Relaxed surfaces of Zr2InN (P63/mmc)

Miller indices refer to the conventional cell with roughly a = 3.3 Å, c = 14.9 Å. A slab's termination, or an adsorbate's site, needn't be the most stable one. Unless it was free, the lattice is the bulk crystal's, which may come from another functional.

A (10-10) slab (6 In, 6 N and 12 Zr atoms), relaxed in RPBE:
24
Lattice="3.3177 0 0 0 15.0991 0 0 0 24.5774" pbc="T T F"
In 1.659 3.775 7.549
Zr 0 1.314 8.653
Zr 0 6.235 8.653
N 1.659 0.017 9.354
N 1.659 7.533 9.354
Zr 0 8.686 10.371
Zr 0 13.962 10.371
In 0 3.775 10.515
In 1.659 11.324 11.085
Zr 1.659 1.298 11.367
Zr 1.659 6.252 11.367
N 0 0 12.289
N 0 7.55 12.289
Zr 1.659 8.847 13.21
Zr 1.659 13.801 13.21
In 1.659 3.775 13.492
In 0 11.324 14.062
Zr 0 1.137 14.206
Zr 0 6.413 14.206
N 1.659 7.567 15.223
N 1.659 15.082 15.223
Zr 0 8.864 15.925
Zr 0 13.785 15.925
In 1.659 11.324 17.028

A (10-10) slab with F added as an adsorbate (1 F, 12 In, 12 N and 24 Zr atoms), relaxed in RPBE with the first 26 atoms held:
49
Lattice="6.6354 0 0 0 15.0991 0 0 0 24.5774" pbc="T T F"
In 1.659 3.775 6.299
In 4.977 3.775 6.299
Zr 0 1.314 7.403
Zr 3.318 1.314 7.403
Zr 0 6.235 7.403
Zr 3.318 6.235 7.403
N 1.659 0.017 8.104
N 4.977 0.017 8.104
N 1.659 7.533 8.104
N 4.977 7.533 8.104
Zr 0 8.686 9.121
Zr 3.318 8.686 9.121
Zr 0 13.962 9.121
Zr 3.318 13.962 9.121
In 0 3.775 9.265
In 3.318 3.775 9.265
In 1.659 11.324 9.835
In 4.977 11.324 9.835
Zr 1.659 1.298 10.117
Zr 4.977 1.298 10.117
Zr 1.659 6.252 10.117
Zr 4.977 6.252 10.117
N 0 0 11.039
N 3.318 0 11.039
N 0 7.55 11.039
N 3.318 7.55 11.039
Zr 1.659 8.829 11.992
Zr 4.977 8.837 11.976
Zr 1.659 13.797 11.968
Zr 4.977 13.781 11.986
In 1.659 3.766 12.223
In 4.977 3.78 12.225
In 0.02 11.284 12.847
In 3.298 11.284 12.847
Zr 3.321 1.166 12.939
Zr 6.632 1.166 12.939
Zr 0.008 6.385 12.927
Zr 3.31 6.385 12.927
N 4.977 7.473 13.836
N 1.659 0.036 13.946
N 4.977 0.025 13.959
N 1.659 7.576 13.977
Zr 0.023 13.845 14.662
Zr 3.294 13.845 14.662
Zr 3.387 8.735 14.818
Zr 6.566 8.735 14.818
In 4.977 11.49 15.619
In 1.659 11.284 15.763
F 4.977 8.365 16.325

A (10-10) slab with F added as an adsorbate (1 F, 12 In, 12 N and 24 Zr atoms), relaxed in RPBE with the first 26 atoms held:
49
Lattice="6.6354 0 0 0 15.0991 0 0 0 24.5774" pbc="T T F"
In 1.659 3.775 6.299
In 4.977 3.775 6.299
Zr 0 1.314 7.403
Zr 3.318 1.314 7.403
Zr 0 6.235 7.403
Zr 3.318 6.235 7.403
N 1.659 0.017 8.104
N 4.977 0.017 8.104
N 1.659 7.533 8.104
N 4.977 7.533 8.104
Zr 0 8.686 9.121
Zr 3.318 8.686 9.121
Zr 0 13.962 9.121
Zr 3.318 13.962 9.121
In 0 3.775 9.265
In 3.318 3.775 9.265
In 1.659 11.324 9.835
In 4.977 11.324 9.835
Zr 1.659 1.298 10.117
Zr 4.977 1.298 10.117
Zr 1.659 6.252 10.117
Zr 4.977 6.252 10.117
N 0 0 11.039
N 3.318 0 11.039
N 0 7.55 11.039
N 3.318 7.55 11.039
Zr 1.657 8.833 11.966
Zr 4.979 8.833 11.966
Zr 1.654 13.787 11.97
Zr 4.981 13.786 11.97
In 1.657 3.779 12.244
In 4.979 3.779 12.244
In 3.318 11.315 12.783
Zr 0 1.152 12.948
Zr 0 6.412 12.944
In 0 11.259 12.86
Zr 3.318 1.15 12.95
Zr 3.318 6.401 12.953
N 1.657 7.576 13.946
N 4.979 7.576 13.946
N 1.662 0.005 13.958
N 4.974 0.005 13.958
Zr 3.318 8.874 14.647
Zr 0 13.826 14.671
Zr 3.318 13.794 14.654
Zr 0 8.634 15.034
In 1.658 11.335 15.712
In 4.977 11.335 15.712
F -0.001 7.695 16.744
